Relaxed structures from a DFT study of a free-standing (100) film of 3 cation layers cut from rutile (P42/mnm) TiO2; bare

They can include metastable forms, forms that only their symmetry keeps from distorting, and reference structures, such as a clean host or a free molecule. Many lattices were held, and may come from another functional. Learned potentials proposed many of the starting structures, and made any amorphous part.

A film (6 O and 3 Ti atoms), relaxed in r2SCAN+rVV10:
9
Lattice="2.9507 0 0 0 4.5839 0 0 0 20.4" pbc="T T F"
O 1.431 3.95 6.987
Ti 2.906 4.48 7.952
O 1.431 1.077 8.717
O 2.906 3.265 9.36
Ti 1.43 2.276 10.2
O 2.906 1.288 11.039
O 1.43 3.476 11.682
Ti 2.905 0.073 12.448
O 1.43 0.602 13.413
